Relaxed surfaces of FeGa (P4/mmm)

Miller indices refer to the conventional cell with roughly a = 2.6 Å, c = 3.8 Å. A slab's termination, or an adsorbate's site, needn't be the most stable one. Unless it was free, the lattice is the bulk crystal's, which may come from another functional.

A (101) slab (8 Fe and 8 Ga atoms), relaxed in RPBE:
16
Lattice="2.6621 0 0 0 9.2459 0 0 0 20.6693" pbc="T T F"
Ga 1.331 0.672 6.798
Ga 1.331 5.295 6.798
Fe 0 2.941 7.189
Fe 0 7.564 7.189
Ga 1.331 3.892 9.215
Ga 1.331 8.515 9.215
Fe 0 1.55 9.255
Fe 0 6.173 9.255
Fe 0 0.031 11.414
Fe 0 4.654 11.414
Ga 1.331 2.312 11.454
Ga 1.331 6.935 11.454
Fe 0 3.263 13.481
Fe 0 7.886 13.481
Ga 1.331 0.909 13.871
Ga 1.331 5.532 13.871

A (101) slab with H added as an adsorbate (24 Fe, 24 Ga and 1 H atoms, net moment 0.1 μB), relaxed in RPBE with the first 24 atoms held:
49
Lattice="7.9863 0 0 0 9.2459 0 0 0 20.6693" pbc="T T F"
Ga 1.331 0.672 5.548
Ga 3.993 0.672 5.548
Ga 6.655 0.672 5.548
Ga 1.331 5.295 5.548
Ga 3.993 5.295 5.548
Ga 6.655 5.295 5.548
Fe 0 2.941 5.939
Fe 2.662 2.941 5.939
Fe 5.324 2.941 5.939
Fe 0 7.564 5.939
Fe 2.662 7.564 5.939
Fe 5.324 7.564 5.939
Fe 0 1.55 8.005
Fe 2.662 1.55 8.005
Fe 5.324 1.55 8.005
Ga 1.331 3.892 7.965
Ga 3.993 3.892 7.965
Ga 6.655 3.892 7.965
Fe 0 6.173 8.005
Fe 2.662 6.173 8.005
Fe 5.324 6.173 8.005
Ga 1.331 8.515 7.965
Ga 3.993 8.515 7.965
Ga 6.655 8.515 7.965
Fe 0.01 0.032 10.186
Fe 2.653 0.032 10.186
Fe 5.324 0.026 10.167
Ga 1.331 2.33 10.181
Ga 3.996 2.307 10.202
Ga 6.653 2.307 10.202
Fe 2.668 4.653 10.155
Fe 5.324 4.658 10.186
Fe 7.98 4.653 10.155
Ga 1.331 6.94 10.193
Ga 3.985 6.942 10.226
Ga 6.663 6.942 10.226
Fe 2.687 3.251 12.224
Fe 5.324 3.252 12.241
Fe 7.961 3.251 12.224
Fe 5.324 7.884 12.241
Fe 0.045 7.878 12.277
Fe 2.617 7.878 12.277
Ga 3.993 0.904 12.636
Ga 6.655 0.904 12.636
Ga 1.331 0.98 12.581
Ga 1.331 5.446 12.554
Ga 3.995 5.527 12.643
Ga 6.654 5.527 12.643
H 1.331 7.834 13.416

A (101) slab with Cl added as an adsorbate (1 Cl, 24 Fe and 24 Ga atoms), relaxed in RPBE with the first 24 atoms held:
49
Lattice="7.9863 0 0 0 9.2459 0 0 0 20.6693" pbc="T T F"
Ga 1.331 0.672 5.548
Ga 3.993 0.672 5.548
Ga 6.655 0.672 5.548
Ga 1.331 5.295 5.548
Ga 3.993 5.295 5.548
Ga 6.655 5.295 5.548
Fe 0 2.941 5.939
Fe 2.662 2.941 5.939
Fe 5.324 2.941 5.939
Fe 0 7.564 5.939
Fe 2.662 7.564 5.939
Fe 5.324 7.564 5.939
Fe 0 1.55 8.005
Fe 2.662 1.55 8.005
Fe 5.324 1.55 8.005
Ga 1.331 3.892 7.965
Ga 3.993 3.892 7.965
Ga 6.655 3.892 7.965
Fe 0 6.173 8.005
Fe 2.662 6.173 8.005
Fe 5.324 6.173 8.005
Ga 1.331 8.515 7.965
Ga 3.993 8.515 7.965
Ga 6.655 8.515 7.965
Fe 5.324 0.005 10.147
Ga 1.331 2.33 10.136
Fe 2.671 4.638 10.142
Fe 7.977 4.638 10.142
Fe 0.01 0.013 10.24
Fe 2.652 0.013 10.24
Ga 4 2.293 10.179
Ga 6.649 2.293 10.179
Fe 5.324 4.648 10.192
Ga 1.331 6.94 10.22
Ga 3.979 6.923 10.22
Ga 6.669 6.923 10.22
Fe 2.7 3.221 12.197
Fe 5.324 3.232 12.235
Fe 7.949 3.221 12.197
Fe 5.324 7.855 12.217
Fe 2.68 7.807 12.335
Fe 7.969 7.807 12.335
Ga 1.331 1.048 12.531
Ga 1.331 5.383 12.488
Ga 4.008 0.891 12.579
Ga 6.64 0.891 12.579
Ga 3.996 5.485 12.636
Ga 6.652 5.485 12.636
Cl 1.332 8.27 14.335

A (101) slab with Cl added as an adsorbate (1 Cl, 24 Fe and 24 Ga atoms, net moment 0.3 μB), relaxed in RPBE with the first 24 atoms held:
49
Lattice="7.9863 0 0 0 9.2459 0 0 0 20.6693" pbc="T T F"
Ga 1.331 0.672 5.548
Ga 3.993 0.672 5.548
Ga 6.655 0.672 5.548
Ga 1.331 5.295 5.548
Ga 3.993 5.295 5.548
Ga 6.655 5.295 5.548
Fe 0 2.941 5.939
Fe 2.662 2.941 5.939
Fe 5.324 2.941 5.939
Fe 0 7.564 5.939
Fe 2.662 7.564 5.939
Fe 5.324 7.564 5.939
Fe 0 1.55 8.005
Fe 2.662 1.55 8.005
Fe 5.324 1.55 8.005
Ga 1.331 3.892 7.965
Ga 3.993 3.892 7.965
Ga 6.655 3.892 7.965
Fe 0 6.173 8.005
Fe 2.662 6.173 8.005
Fe 5.324 6.173 8.005
Ga 1.331 8.515 7.965
Ga 3.993 8.515 7.965
Ga 6.655 8.515 7.965
Fe 0 0.019 10.141
Fe 2.67 4.64 10.144
Fe 5.316 4.64 10.144
Fe 2.664 0.021 10.159
Fe 5.322 0.021 10.159
Ga 1.315 2.316 10.247
Ga 3.993 2.292 10.193
Ga 6.672 2.316 10.247
Ga 1.335 6.922 10.176
Ga 3.993 6.918 10.193
Ga 6.652 6.922 10.176
Fe 0 4.608 10.275
Fe 2.67 3.272 12.222
Fe 5.316 3.272 12.222
Fe 0 7.851 12.2
Fe 2.685 7.866 12.22
Fe 5.301 7.866 12.22
Ga 1.343 0.814 12.556
Ga 6.643 0.814 12.556
Ga 3.993 0.91 12.634
Fe 0 3.229 12.574
Ga 3.993 5.526 12.619
Ga 1.35 5.579 12.565
Ga 6.636 5.579 12.565
Cl 0 3.276 14.797

A (101) slab (24 Fe and 24 Ga atoms), relaxed in RPBE with the first 24 atoms held:
48
Lattice="7.9863 0 0 0 9.2459 0 0 0 20.6693" pbc="T T F"
Ga 1.331 0.672 5.548
Ga 3.993 0.672 5.548
Ga 6.655 0.672 5.548
Ga 1.331 5.295 5.548
Ga 3.993 5.295 5.548
Ga 6.655 5.295 5.548
Fe 0 2.941 5.939
Fe 2.662 2.941 5.939
Fe 5.324 2.941 5.939
Fe 0 7.564 5.939
Fe 2.662 7.564 5.939
Fe 5.324 7.564 5.939
Fe 0 1.55 8.005
Fe 2.662 1.55 8.005
Fe 5.324 1.55 8.005
Ga 1.331 3.892 7.965
Ga 3.993 3.892 7.965
Ga 6.655 3.892 7.965
Fe 0 6.173 8.005
Fe 2.662 6.173 8.005
Fe 5.324 6.173 8.005
Ga 1.331 8.515 7.965
Ga 3.993 8.515 7.965
Ga 6.655 8.515 7.965
Fe 0.001 0.018 10.165
Fe 2.662 0.018 10.165
Fe 5.324 0.016 10.169
Ga 1.331 2.3 10.2
Ga 3.994 2.297 10.202
Ga 6.655 2.297 10.202
Fe 0 4.642 10.165
Fe 2.662 4.642 10.165
Fe 5.324 4.641 10.168
Ga 1.331 6.925 10.203
Ga 3.992 6.922 10.205
Ga 6.656 6.922 10.205
Fe 2.663 3.245 12.227
Fe 5.324 3.241 12.231
Fe 7.985 3.245 12.227
Fe 0.006 7.87 12.231
Fe 2.657 7.87 12.231
Fe 5.324 7.864 12.232
Ga 1.331 0.891 12.624
Ga 3.994 0.887 12.62
Ga 6.655 0.887 12.62
Ga 1.331 5.506 12.613
Ga 3.993 5.511 12.623
Ga 6.656 5.511 12.623
